Relaxed structures from a DFT study of interstitial He at the inversion domain boundary of the type IDB* on (10-10) in InN (P63mc)

They can include metastable forms and reference structures, such as a clean host or a free molecule. Learned potentials proposed many of the starting structures, and made any amorphous part.

A guest at one site (HeIn144N144), relaxed in r2SCAN:
289
Lattice="10.6427 0 0 0 11.4441 0 0 0 36.9844" pbc="T T T"
In 0.001 0.009 0.961
In 3.55 0.009 0.961
In 7.094 0.009 0.961
N 0.001 3.561 0.958
N 3.552 3.561 0.957
N 7.093 3.561 0.957
In 0.001 5.731 0.959
In 3.552 5.731 0.958
In 7.092 5.731 0.958
N 0.001 9.283 0.961
N 3.551 9.283 0.96
N 7.094 9.283 0.96
N 1.776 0.699 1.982
N 5.322 0.699 1.988
N 8.868 0.699 1.982
In 1.777 2.869 1.976
In 5.322 2.87 1.985
In 8.867 2.869 1.976
N 1.777 6.422 1.976
N 5.322 6.421 1.99
N 8.867 6.422 1.976
In 1.776 8.592 1.98
In 5.322 8.592 1.986
In 8.868 8.592 1.98
In 1.779 0.01 4.032
In 5.322 0.01 4.038
In 8.865 0.01 4.032
N 1.779 3.56 4.022
N 5.322 3.561 4.034
N 8.865 3.56 4.022
In 1.783 5.73 4.022
In 5.322 5.732 4.042
In 8.861 5.73 4.022
N 1.78 9.284 4.028
N 5.322 9.282 4.036
N 8.864 9.284 4.028
In 0.001 2.856 5.028
In 3.548 2.867 5.05
N 0.001 6.435 5.016
In 0.001 8.601 5.038
N 0.001 0.688 5.051
N 3.548 0.699 5.061
N 7.096 0.699 5.061
In 7.096 2.867 5.05
N 3.546 6.418 5.063
N 7.098 6.418 5.063
In 3.548 8.586 5.053
In 7.096 8.586 5.053
In 0.001 0.008 7.11
In 3.549 0.01 7.117
In 7.095 0.01 7.117
N 0.001 3.567 7.056
N 3.547 3.569 7.101
N 7.097 3.569 7.101
In 3.54 5.736 7.125
In 7.104 5.736 7.125
In 0.001 5.752 7.053
N 0.001 9.287 7.094
N 3.548 9.289 7.103
N 7.096 9.289 7.103
N 1.772 0.681 8.109
N 5.322 0.688 8.109
N 8.871 0.681 8.109
In 1.769 2.882 8.086
In 5.322 2.896 8.102
In 8.875 2.882 8.086
N 1.758 6.406 8.112
N 5.322 6.406 8.11
N 8.886 6.406 8.112
In 1.772 8.611 8.101
In 5.322 8.614 8.104
In 8.872 8.611 8.102
He 0.001 4.644 9.187
In 1.772 0.676 10.273
In 5.322 0.673 10.271
In 8.872 0.676 10.273
N 1.758 2.881 10.263
N 5.322 2.881 10.264
N 8.886 2.881 10.263
In 1.769 6.405 10.289
In 5.322 6.391 10.273
In 8.875 6.405 10.288
N 1.772 8.607 10.265
N 5.322 8.599 10.265
N 8.871 8.607 10.265
In 3.54 3.551 11.249
In 7.104 3.551 11.249
N 0 0 11.28
In 0.001 3.535 11.321
N 0.001 5.721 11.318
N 3.547 5.718 11.274
N 7.097 5.718 11.273
In 0 9.28 11.264
In 3.549 9.277 11.257
In 7.095 9.277 11.257
N 3.547 11.442 11.272
N 7.096 11.442 11.272
In 0 0.686 13.336
In 3.548 0.701 13.322
In 7.096 0.701 13.322
N 3.546 2.869 13.311
N 7.098 2.869 13.311
In 0.001 6.431 13.347
In 3.548 6.42 13.325
In 7.096 6.42 13.325
N 0.001 8.599 13.324
N 3.548 8.588 13.314
N 7.096 8.588 13.314
N 0.001 2.853 13.358
N 1.78 0.003 14.346
N 5.322 0.005 14.339
N 8.864 0.003 14.346
In 5.322 3.555 14.333
N 5.322 5.726 14.341
In 1.779 9.277 14.343
In 5.322 9.277 14.336
In 8.865 9.277 14.343
In 1.783 3.557 14.352
In 8.861 3.557 14.352
N 1.779 5.728 14.352
N 8.865 5.728 14.352
In 1.776 0.696 16.394
In 5.322 0.696 16.389
In 8.868 0.696 16.394
N 1.777 2.865 16.399
N 5.322 2.867 16.385
N 8.867 2.865 16.399
In 1.777 6.419 16.399
In 5.322 6.418 16.39
In 8.867 6.419 16.399
N 1.776 8.589 16.392
N 5.322 8.588 16.387
N 8.868 8.589 16.392
N 0.001 0.005 17.414
N 3.55 0.005 17.415
N 7.094 0.005 17.415
In 0.001 3.556 17.416
In 3.552 3.556 17.416
In 7.092 3.556 17.416
N 0.001 5.727 17.417
N 3.551 5.727 17.417
N 7.093 5.727 17.417
In 0.001 9.278 17.413
In 3.55 9.278 17.414
In 7.094 9.278 17.414
In 0.001 0.695 19.463
In 3.549 0.695 19.463
In 7.095 0.695 19.463
N 0.001 2.865 19.464
N 3.55 2.865 19.464
N 7.094 2.865 19.464
In 0.001 6.417 19.464
In 3.55 6.417 19.465
In 7.095 6.417 19.465
N 0.001 8.588 19.462
N 3.549 8.588 19.462
N 7.095 8.588 19.462
N 1.775 0.005 20.485
N 5.322 0.005 20.486
N 8.869 0.005 20.485
In 1.775 3.557 20.484
In 5.322 3.557 20.487
In 8.869 3.557 20.484
N 1.775 5.727 20.486
N 5.322 5.727 20.488
N 8.869 5.727 20.486
In 1.775 9.279 20.483
In 5.322 9.279 20.485
In 8.869 9.279 20.483
In 1.775 0.694 22.534
In 5.322 0.694 22.536
In 8.87 0.694 22.534
N 1.775 2.865 22.532
N 5.322 2.864 22.535
N 8.87 2.865 22.532
In 1.775 6.416 22.535
In 5.322 6.416 22.537
In 8.87 6.416 22.535
N 1.775 8.587 22.532
N 5.322 8.587 22.533
N 8.87 8.587 22.532
In 0.001 3.56 23.548
In 3.548 3.56 23.549
In 7.096 3.56 23.549
In 0.001 9.282 23.547
In 3.548 9.282 23.548
In 7.096 9.282 23.548
N 0.001 0.005 23.555
N 3.548 0.005 23.556
N 7.096 0.005 23.556
N 0.001 5.727 23.555
N 3.548 5.727 23.556
N 7.096 5.727 23.556
In 0.001 0.691 25.611
In 3.548 0.691 25.612
In 7.096 0.691 25.612
N 0.001 2.856 25.597
N 3.548 2.856 25.598
N 7.096 2.856 25.598
In 0.001 6.414 25.611
In 3.548 6.414 25.612
In 7.096 6.414 25.612
N 0.001 8.578 25.596
N 3.548 8.578 25.597
N 7.096 8.578 25.597
N 1.774 0.016 26.602
N 5.322 0.016 26.602
N 8.87 0.016 26.602
In 1.774 3.532 26.597
In 5.322 3.532 26.597
In 8.87 3.532 26.597
N 1.774 5.738 26.602
N 5.322 5.738 26.602
N 8.87 5.738 26.602
In 1.775 9.254 26.596
In 5.322 9.254 26.597
In 8.87 9.254 26.597
In 1.775 0.035 28.762
In 5.322 0.035 28.762
In 8.87 0.035 28.762
N 1.775 3.55 28.757
N 5.322 3.55 28.757
N 8.87 3.55 28.757
In 1.775 5.757 28.762
In 5.322 5.757 28.762
In 8.87 5.757 28.762
N 1.775 9.272 28.757
N 5.322 9.272 28.757
N 8.87 9.272 28.757
In 0.001 2.875 29.747
In 3.548 2.875 29.746
In 7.096 2.875 29.746
In 0.001 8.597 29.748
In 3.548 8.597 29.747
In 7.096 8.597 29.747
N 0.001 0.71 29.762
N 3.548 0.71 29.762
N 7.096 0.71 29.762
N 0.001 6.432 29.762
N 3.548 6.432 29.761
N 7.096 6.432 29.761
In 0.001 0.006 31.811
In 3.548 0.006 31.811
In 7.096 0.006 31.811
N 0.001 3.561 31.803
N 3.548 3.561 31.802
N 7.096 3.561 31.802
In 0.001 5.728 31.811
In 3.548 5.728 31.81
In 7.096 5.728 31.81
N 0.001 9.283 31.804
N 3.548 9.283 31.803
N 7.096 9.283 31.803
N 1.775 0.701 32.827
N 5.322 0.701 32.826
N 8.87 0.701 32.827
In 1.775 2.872 32.824
In 5.322 2.872 32.822
In 8.87 2.872 32.824
N 1.775 6.424 32.826
N 5.322 6.424 32.824
N 8.87 6.424 32.826
In 1.775 8.595 32.824
In 5.322 8.595 32.823
In 8.87 8.595 32.824
In 1.775 0.009 34.876
In 5.322 0.009 34.874
In 8.87 0.009 34.876
N 1.775 3.561 34.873
N 5.322 3.561 34.871
N 8.869 3.561 34.873
In 1.775 5.731 34.875
In 5.322 5.731 34.872
In 8.869 5.731 34.875
N 1.775 9.283 34.874
N 5.322 9.283 34.872
N 8.869 9.283 34.874
N 0.001 0.7 35.897
N 3.549 0.7 35.897
N 7.095 0.7 35.897
In 0.001 2.871 35.894
In 3.55 2.871 35.894
In 7.095 2.871 35.894
N 0.001 6.423 35.895
N 3.55 6.423 35.895
N 7.095 6.423 35.895
In 0.001 8.593 35.896
In 3.549 8.593 35.896
In 7.095 8.593 35.896

A guest at one site (HeIn144N144), relaxed in r2SCAN:
289
Lattice="10.6427 0 0 0 11.4441 0 0 0 36.9844" pbc="T T T"
In 0.003 0.01 0.963
In 3.548 0.01 0.965
In 7.094 0.01 0.963
N 0.004 3.562 0.963
N 3.548 3.562 0.964
N 7.092 3.562 0.963
In 0.002 5.732 0.964
In 3.548 5.732 0.965
In 7.094 5.732 0.964
N 0.002 9.284 0.963
N 3.548 9.284 0.964
N 7.094 9.284 0.963
N 1.775 0.7 1.989
N 5.321 0.7 1.989
N 8.87 0.701 1.98
In 1.777 2.87 1.99
In 5.32 2.87 1.99
In 8.87 2.87 1.978
N 1.775 6.422 1.99
N 5.321 6.422 1.99
N 8.87 6.423 1.984
In 1.775 8.593 1.988
In 5.321 8.593 1.988
In 8.87 8.592 1.982
In 1.777 0.012 4.04
In 5.32 0.012 4.04
In 8.87 0.01 4.029
N 1.778 3.561 4.04
N 5.318 3.561 4.04
N 8.87 3.563 4.024
In 1.777 5.732 4.04
In 5.32 5.732 4.04
In 8.87 5.734 4.033
N 1.777 9.284 4.037
N 5.32 9.284 4.037
N 8.87 9.284 4.03
In 7.1 2.865 5.041
In 10.639 2.865 5.041
In 0 8.59 5.047
In 7.097 8.59 5.047
N 3.548 0.7 5.066
N 7.099 0.699 5.053
N 10.64 0.699 5.053
In 3.548 2.868 5.07
N 0 6.423 5.054
N 3.548 6.418 5.068
N 7.097 6.423 5.054
In 3.548 8.587 5.057
In 3.549 0.015 7.123
In 7.103 0.006 7.108
In 10.638 0.006 7.108
N 3.548 3.555 7.13
N 7.117 3.584 7.084
N 10.623 3.584 7.084
In 3.548 5.723 7.124
In 7.1 5.748 7.112
In 10.64 5.748 7.112
N 3.549 9.294 7.106
N 7.098 9.285 7.098
N 10.642 9.285 7.098
N 1.749 0.686 8.104
N 5.348 0.686 8.104
N 8.87 0.689 8.109
In 1.728 2.909 8.097
In 5.369 2.909 8.097
In 8.87 2.895 8.106
N 1.773 6.409 8.11
N 5.324 6.408 8.11
N 8.87 6.412 8.111
In 1.773 8.618 8.104
In 5.324 8.618 8.104
In 8.87 8.618 8.104
He 3.548 1.782 9.189
In 1.728 0.656 10.279
In 5.37 0.656 10.279
In 8.87 0.671 10.27
N 1.748 2.879 10.272
N 5.349 2.88 10.271
N 8.87 2.877 10.266
In 1.774 6.393 10.272
In 5.324 6.392 10.272
In 8.87 6.393 10.272
N 1.774 8.602 10.266
N 5.324 8.602 10.266
N 8.87 8.598 10.264
N 3.549 0.012 11.246
In 3.549 3.55 11.252
In 7.103 3.56 11.268
In 10.637 3.56 11.268
N -0.001 5.726 11.278
N 3.549 5.716 11.269
N 7.098 5.725 11.278
In 3.549 9.287 11.251
In 7.1 9.262 11.264
In 10.64 9.262 11.264
N 7.118 11.426 11.292
N 10.623 11.426 11.292
In 3.549 0.698 13.306
In 7.101 0.701 13.335
In 10.64 0.701 13.335
N 3.549 2.867 13.309
N 7.1 2.867 13.323
N 10.641 2.867 13.323
In 0.001 6.421 13.329
In 3.549 6.423 13.318
In 7.097 6.421 13.329
N 0.001 8.587 13.322
N 3.549 8.592 13.308
N 7.097 8.587 13.322
N 1.779 0.005 14.336
N 5.319 0.005 14.336
In 1.777 3.554 14.336
In 5.321 3.554 14.336
In 8.87 3.556 14.347
N 1.778 5.726 14.339
N 5.32 5.726 14.339
N 8.87 5.726 14.345
In 1.777 9.278 14.336
In 5.321 9.278 14.336
In 8.87 9.277 14.343
N 8.87 0.003 14.351
In 1.778 0.696 16.386
In 5.321 0.696 16.386
In 8.87 0.696 16.398
N 1.776 2.866 16.386
N 5.322 2.866 16.386
N 8.871 2.866 16.395
In 1.776 6.418 16.388
In 5.322 6.418 16.388
In 8.87 6.418 16.394
N 1.776 8.588 16.386
N 5.322 8.588 16.386
N 8.871 8.588 16.392
N 0.005 0.005 17.413
N 3.549 0.004 17.412
N 7.093 0.005 17.413
In 0.004 3.556 17.412
In 3.549 3.556 17.411
In 7.094 3.556 17.412
N 0.003 5.727 17.412
N 3.549 5.727 17.412
N 7.095 5.727 17.412
In 0.003 9.278 17.411
In 3.549 9.278 17.411
In 7.095 9.278 17.411
In 0.003 0.695 19.461
In 3.549 0.695 19.46
In 7.095 0.695 19.461
N 0.003 2.865 19.461
N 3.549 2.865 19.459
N 7.096 2.865 19.461
In 0.002 6.417 19.461
In 3.549 6.417 19.46
In 7.096 6.417 19.461
N 0.002 8.588 19.46
N 3.549 8.588 19.459
N 7.096 8.588 19.46
N 1.776 0.005 20.484
N 5.322 0.005 20.484
N 8.871 0.005 20.482
In 1.776 3.557 20.483
In 5.323 3.557 20.483
In 8.871 3.556 20.482
N 1.776 5.727 20.484
N 5.323 5.727 20.484
N 8.871 5.727 20.483
In 1.776 9.278 20.482
In 5.323 9.278 20.482
In 8.871 9.279 20.481
In 1.776 0.694 22.534
In 5.323 0.694 22.534
In 8.871 0.694 22.533
N 1.776 2.865 22.532
N 5.323 2.865 22.532
N 8.871 2.865 22.531
In 1.776 6.416 22.534
In 5.323 6.416 22.534
In 8.871 6.416 22.533
N 1.776 8.587 22.531
N 5.323 8.587 22.531
N 8.871 8.587 22.53
In 0.002 3.56 23.547
In 3.549 3.56 23.548
In 7.097 3.56 23.547
In 0.002 9.282 23.547
In 3.549 9.282 23.548
In 7.097 9.282 23.547
N 0.002 0.005 23.555
N 3.549 0.005 23.556
N 7.097 0.005 23.555
N 0.002 5.727 23.555
N 3.549 5.727 23.555
N 7.097 5.727 23.555
In 0.001 0.692 25.611
In 3.549 0.692 25.612
In 7.097 0.692 25.611
N 0.001 2.856 25.596
N 3.549 2.856 25.597
N 7.097 2.856 25.596
In 0.001 6.414 25.611
In 3.549 6.414 25.612
In 7.097 6.414 25.611
N 0.002 8.578 25.596
N 3.549 8.578 25.597
N 7.097 8.579 25.596
N 1.775 0.016 26.602
N 5.323 0.016 26.602
N 8.871 0.016 26.602
In 1.775 3.532 26.597
In 5.323 3.532 26.597
In 8.871 3.532 26.597
N 1.775 5.739 26.602
N 5.323 5.739 26.602
N 8.871 5.739 26.602
In 1.775 9.254 26.597
In 5.323 9.254 26.597
In 8.871 9.254 26.597
In 1.775 0.035 28.763
In 5.323 0.035 28.763
In 8.87 0.035 28.763
N 1.775 3.55 28.758
N 5.323 3.55 28.758
N 8.87 3.55 28.758
In 1.775 5.757 28.763
In 5.323 5.757 28.763
In 8.87 5.757 28.763
N 1.775 9.272 28.758
N 5.323 9.272 28.758
N 8.87 9.272 28.758
In 0.001 2.875 29.749
In 3.549 2.875 29.748
In 7.096 2.875 29.749
In 0.001 8.597 29.749
In 3.549 8.597 29.748
In 7.096 8.597 29.749
N 0.001 0.71 29.764
N 3.549 0.71 29.763
N 7.096 0.71 29.764
N 0.001 6.432 29.764
N 3.549 6.432 29.763
N 7.096 6.432 29.764
In 0.001 0.007 31.813
In 3.549 0.006 31.812
In 7.096 0.007 31.813
N 0.001 3.561 31.805
N 3.549 3.561 31.804
N 7.096 3.561 31.805
In 0.001 5.729 31.813
In 3.549 5.729 31.812
In 7.096 5.729 31.813
N 0.001 9.283 31.805
N 3.549 9.283 31.805
N 7.096 9.283 31.805
N 1.775 0.702 32.828
N 5.322 0.702 32.829
N 8.87 0.702 32.829
In 1.775 2.873 32.826
In 5.322 2.873 32.826
In 8.87 2.873 32.827
N 1.775 6.424 32.829
N 5.322 6.424 32.829
N 8.87 6.424 32.83
In 1.775 8.595 32.826
In 5.322 8.595 32.826
In 8.87 8.595 32.827
In 1.775 0.01 34.877
In 5.322 0.01 34.877
In 8.87 0.01 34.879
N 1.775 3.562 34.876
N 5.321 3.562 34.876
N 8.87 3.561 34.878
In 1.775 5.732 34.878
In 5.322 5.732 34.878
In 8.87 5.732 34.879
N 1.775 9.284 34.876
N 5.322 9.284 34.876
N 8.87 9.284 34.877
N 0.002 0.701 35.899
N 3.548 0.701 35.901
N 7.095 0.701 35.899
In 0.002 2.871 35.899
In 3.548 2.871 35.9
In 7.094 2.871 35.899
N 0.001 6.423 35.9
N 3.548 6.423 35.901
N 7.095 6.423 35.9
In 0.001 8.593 35.899
In 3.548 8.594 35.9
In 7.095 8.593 35.899

A guest at one site (HeIn144N144), relaxed in r2SCAN:
289
Lattice="10.6427 0 0 0 11.4441 0 0 0 36.9844" pbc="T T T"
In 0.001 0.011 0.964
In 3.548 0.011 0.964
In 7.096 0.011 0.965
N 0.002 3.563 0.963
N 3.548 3.563 0.963
N 7.096 3.562 0.964
In 0.001 5.733 0.965
In 3.548 5.733 0.965
In 7.096 5.733 0.965
N 0.001 9.285 0.963
N 3.548 9.285 0.963
N 7.096 9.285 0.964
N 1.775 0.701 1.987
N 5.322 0.701 1.986
N 8.87 0.701 1.986
In 1.775 2.872 1.986
In 5.321 2.871 1.985
In 8.871 2.871 1.985
N 1.775 6.423 1.988
N 5.322 6.423 1.987
N 8.87 6.423 1.987
In 1.775 8.593 1.986
In 5.322 8.593 1.985
In 8.87 8.593 1.985
In 1.775 0.012 4.036
In 5.321 0.012 4.036
In 8.871 0.012 4.036
N 1.775 3.564 4.035
N 5.321 3.563 4.033
N 8.872 3.563 4.033
In 1.775 5.735 4.039
In 5.322 5.734 4.037
In 8.871 5.734 4.037
N 1.775 9.285 4.034
N 5.322 9.285 4.034
N 8.871 9.285 4.034
In 7.096 2.869 5.044
In 7.096 8.588 5.048
N 0.002 0.701 5.058
N 3.548 0.701 5.058
N 7.096 0.702 5.054
In 0.002 2.869 5.052
In 3.548 2.869 5.052
N 0.001 6.422 5.06
N 3.549 6.422 5.06
N 7.096 6.422 5.056
In 0.002 8.589 5.051
In 3.548 8.589 5.051
In 0.005 0.014 7.114
In 3.545 0.014 7.114
In 7.096 0.011 7.107
N 0.001 3.571 7.102
N 3.55 3.571 7.102
N 7.097 3.573 7.093
In 3.551 5.737 7.117
In 7.096 5.739 7.114
In 10.641 5.737 7.117
N 0.003 9.294 7.099
N 3.547 9.294 7.099
N 7.096 9.293 7.095
N 1.775 0.69 8.109
N 5.323 0.682 8.102
N 8.87 0.682 8.102
In 1.775 2.899 8.106
In 5.327 2.888 8.09
In 8.866 2.888 8.09
N 1.775 6.412 8.104
N 5.325 6.418 8.104
N 8.868 6.418 8.104
In 1.775 8.619 8.102
In 5.323 8.624 8.098
In 8.87 8.624 8.098
N 5.347 2.861 10.248
N 8.846 2.86 10.248
In 1.775 0.68 10.272
In 5.327 0.655 10.262
In 8.866 0.655 10.262
N 1.775 2.89 10.268
In 1.775 6.393 10.263
In 5.327 6.408 10.266
In 8.866 6.408 10.266
N 1.775 8.6 10.264
N 5.323 8.615 10.259
N 8.87 8.615 10.259
In 3.589 3.535 11.229
In 10.604 3.535 11.23
N 0.001 0.001 11.272
N 3.549 0.001 11.272
In 7.097 3.559 11.258
N 3.569 5.72 11.259
N 7.096 5.723 11.27
N 10.624 5.72 11.259
In 0.003 9.277 11.257
In 3.547 9.277 11.257
In 7.096 9.275 11.26
N 7.096 11.438 11.275
He 1.775 4.614 12.302
In 0.001 0.709 13.323
In 3.549 0.709 13.323
In 7.096 0.702 13.322
N 0.009 2.878 13.311
N 3.541 2.878 13.311
N 7.096 2.871 13.314
In 3.552 6.422 13.327
In 7.096 6.421 13.323
In 10.64 6.422 13.327
N 0.002 8.59 13.315
N 3.548 8.59 13.315
N 7.096 8.589 13.316
N 1.775 0.01 14.343
N 5.322 0.007 14.34
N 8.871 0.007 14.34
In 5.319 3.555 14.336
In 8.874 3.555 14.336
N 5.325 5.727 14.343
N 8.868 5.727 14.343
In 1.775 9.28 14.339
In 5.322 9.279 14.337
In 8.871 9.279 14.337
In 1.775 3.534 14.396
N 1.775 5.728 14.372
In 1.775 0.681 16.4
In 5.322 0.697 16.39
In 8.87 0.697 16.39
N 1.775 2.851 16.428
N 5.321 2.868 16.389
N 8.871 2.868 16.389
In 1.775 6.429 16.403
In 5.322 6.418 16.392
In 8.87 6.418 16.392
N 1.775 8.599 16.393
N 5.323 8.589 16.388
N 8.87 8.589 16.388
N 3.553 0.004 17.418
N 7.096 0.006 17.413
N 10.639 0.004 17.418
In 3.555 3.559 17.426
In 7.096 3.557 17.412
In 10.637 3.559 17.426
N 3.55 5.729 17.421
N 7.096 5.728 17.415
N 10.642 5.729 17.421
In 3.552 9.278 17.416
In 7.096 9.279 17.412
In 10.64 9.278 17.416
In -0.001 0.695 19.466
In 3.549 0.695 19.466
In 7.096 0.696 19.462
N 3.55 2.866 19.471
N 7.096 2.867 19.461
N 10.641 2.866 19.471
In -0.001 6.418 19.468
In 3.55 6.418 19.468
In 7.096 6.418 19.463
N 0 8.588 19.465
N 3.549 8.588 19.465
N 7.096 8.589 19.461
N 1.774 0.006 20.487
N 5.324 0.005 20.488
N 8.868 0.005 20.488
In 1.774 3.557 20.489
In 5.325 3.558 20.489
In 8.867 3.558 20.489
N 1.774 5.728 20.489
N 5.324 5.728 20.49
N 8.868 5.728 20.49
In 1.774 9.279 20.485
In 5.323 9.279 20.486
In 8.868 9.279 20.486
In 1.774 0.694 22.537
In 5.322 0.694 22.538
In 8.869 0.694 22.538
N 1.774 2.865 22.537
N 5.323 2.865 22.537
N 8.868 2.865 22.537
In 1.774 6.416 22.539
In 5.322 6.417 22.539
In 8.868 6.417 22.539
N 1.774 8.588 22.534
N 5.322 8.588 22.535
N 8.869 8.588 22.535
N 0 0.006 23.558
N 3.548 0.006 23.558
N 7.095 0.006 23.559
In 0 3.561 23.552
In 3.548 3.561 23.552
In 7.095 3.561 23.554
N 0 5.728 23.559
N 3.548 5.728 23.559
N 7.095 5.728 23.56
In 0 9.283 23.55
In 3.548 9.283 23.55
In 7.095 9.283 23.551
In 0 0.692 25.614
In 3.548 0.692 25.614
In 7.095 0.692 25.615
N 0 2.857 25.601
N 3.548 2.857 25.601
N 7.095 2.856 25.602
In 0 6.414 25.615
In 3.548 6.414 25.615
In 7.095 6.414 25.616
N 0 8.579 25.599
N 3.548 8.579 25.599
N 7.095 8.579 25.6
N 1.774 0.017 26.605
N 5.321 0.017 26.605
N 8.869 0.017 26.605
In 1.774 3.532 26.6
In 5.321 3.532 26.601
In 8.869 3.532 26.601
N 1.774 5.739 26.605
N 5.321 5.739 26.606
N 8.869 5.739 26.606
In 1.774 9.254 26.599
In 5.321 9.254 26.6
In 8.869 9.254 26.6
In 1.774 0.035 28.765
In 5.321 0.035 28.766
In 8.869 0.035 28.766
N 1.774 3.55 28.761
N 5.321 3.551 28.761
N 8.869 3.551 28.761
In 1.774 5.757 28.766
In 5.321 5.757 28.766
In 8.869 5.757 28.766
N 1.774 9.272 28.76
N 5.321 9.272 28.76
N 8.869 9.272 28.76
N 0 0.71 29.765
N 3.548 0.71 29.765
N 7.095 0.71 29.765
In 0 2.875 29.751
In 3.548 2.875 29.751
In 7.095 2.875 29.751
N 0 6.433 29.766
N 3.548 6.433 29.766
N 7.095 6.433 29.766
In 0 8.597 29.751
In 3.548 8.597 29.751
In 7.095 8.597 29.751
In 0 0.007 31.814
In 3.548 0.007 31.814
In 7.095 0.007 31.815
N 0 3.562 31.807
N 3.548 3.562 31.807
N 7.095 3.562 31.807
In 0 5.729 31.815
In 3.548 5.729 31.815
In 7.095 5.729 31.815
N 0 9.284 31.807
N 3.548 9.284 31.807
N 7.095 9.284 31.807
N 1.774 0.702 32.83
N 5.322 0.702 32.83
N 8.869 0.702 32.83
In 1.774 2.873 32.828
In 5.322 2.873 32.828
In 8.869 2.873 32.828
N 1.774 6.424 32.83
N 5.322 6.424 32.831
N 8.869 6.424 32.831
In 1.774 8.595 32.828
In 5.322 8.595 32.828
In 8.869 8.595 32.828
In 1.774 0.01 34.879
In 5.322 0.01 34.879
In 8.869 0.01 34.879
N 1.774 3.562 34.877
N 5.322 3.562 34.878
N 8.87 3.562 34.878
In 1.774 5.732 34.879
In 5.322 5.732 34.879
In 8.87 5.732 34.879
N 1.774 9.284 34.877
N 5.322 9.284 34.877
N 8.869 9.284 34.877
N 0.001 0.702 35.9
N 3.548 0.702 35.9
N 7.096 0.702 35.901
In 0.001 2.872 35.9
In 3.548 2.872 35.9
In 7.096 2.872 35.9
N 0.001 6.424 35.901
N 3.548 6.424 35.901
N 7.096 6.423 35.901
In 0.001 8.594 35.9
In 3.548 8.594 35.9
In 7.096 8.594 35.9
